Relaxed surfaces of ZnNiSb (F-43m)

Miller indices refer to the conventional cell with roughly a = 5.9 Å. A slab's termination, or an adsorbate's site, needn't be the most stable one. Unless it was free, the lattice is the bulk crystal's, which may come from another functional.

A (111) slab (3 Ni, 3 Sb and 3 Zn atoms), relaxed in RPBE with the first 3 atoms held:
9
Lattice="4.2538 0 0 -2.1269 3.6839 0 0 0 22.9631" pbc="T T F"
Zn 2.127 1.228 10.613
Ni 0 0 11.482
Sb 0 2.456 12.35
Zn 0 2.456 7.35
Ni 2.127 1.228 8.056
Sb 0 0 8.807
Zn 0 0 14.179
Ni 0 2.456 14.947
Sb 2.127 1.228 15.778

A (111) slab with H added as an adsorbate (1 H, 9 Ni, 9 Sb and 9 Zn atoms), relaxed in RPBE with the first 18 atoms held:
28
Lattice="0 7.3678 0 -6.3807 3.6839 0 0 0 22.9631" pbc="T T F"
Sb -2.127 1.228 5.935
Sb -4.254 4.912 5.935
Sb 0 4.912 5.935
Ni -4.254 2.456 6.766
Ni 0 2.456 6.766
Ni -2.127 6.14 6.766
Zn 0 0 7.534
Zn -2.127 3.684 7.534
Zn -4.254 7.368 7.534
Sb -4.254 2.456 9.363
Sb 0 2.456 9.363
Sb -2.127 6.14 9.363
Ni 0 0 10.232
Ni -2.127 3.684 10.232
Ni -4.254 7.368 10.232
Zn -2.127 1.228 11.1
Zn -4.254 4.912 11.1
Zn 0 4.912 11.1
Sb -2.153 3.668 12.849
Sb -0.026 7.354 12.849
Sb -4.262 7.364 12.905
Ni -4.293 4.909 13.635
Ni -0.023 4.88 13.635
Ni -2.154 8.58 13.847
Zn -2.131 6.115 14.367
Zn -4.278 9.833 14.368
Zn -0.068 2.416 14.478
H -1.525 1.575 15.277

A (111) slab with H added as an adsorbate (1 H, 9 Ni, 9 Sb and 9 Zn atoms), relaxed in RPBE with the first 18 atoms held:
28
Lattice="0 7.3678 0 -6.3807 3.6839 0 0 0 22.9631" pbc="T T F"
Sb -2.127 1.228 5.935
Sb -4.254 4.912 5.935
Sb 0 4.912 5.935
Ni -4.254 2.456 6.766
Ni 0 2.456 6.766
Ni -2.127 6.14 6.766
Zn 0 0 7.534
Zn -2.127 3.684 7.534
Zn -4.254 7.368 7.534
Sb -4.254 2.456 9.363
Sb 0 2.456 9.363
Sb -2.127 6.14 9.363
Ni 0 0 10.232
Ni -2.127 3.684 10.232
Ni -4.254 7.368 10.232
Zn -2.127 1.228 11.1
Zn -4.254 4.912 11.1
Zn 0 4.912 11.1
Sb -2.125 3.683 12.862
Sb -4.254 7.371 12.862
Sb -0.002 7.366 12.862
Ni -2.127 1.228 13.654
Ni 0 4.912 13.654
Ni -4.254 4.912 13.813
Zn -4.254 2.492 14.403
Zn -6.35 6.122 14.403
Zn -2.158 6.122 14.403
H -4.254 4.912 15.352
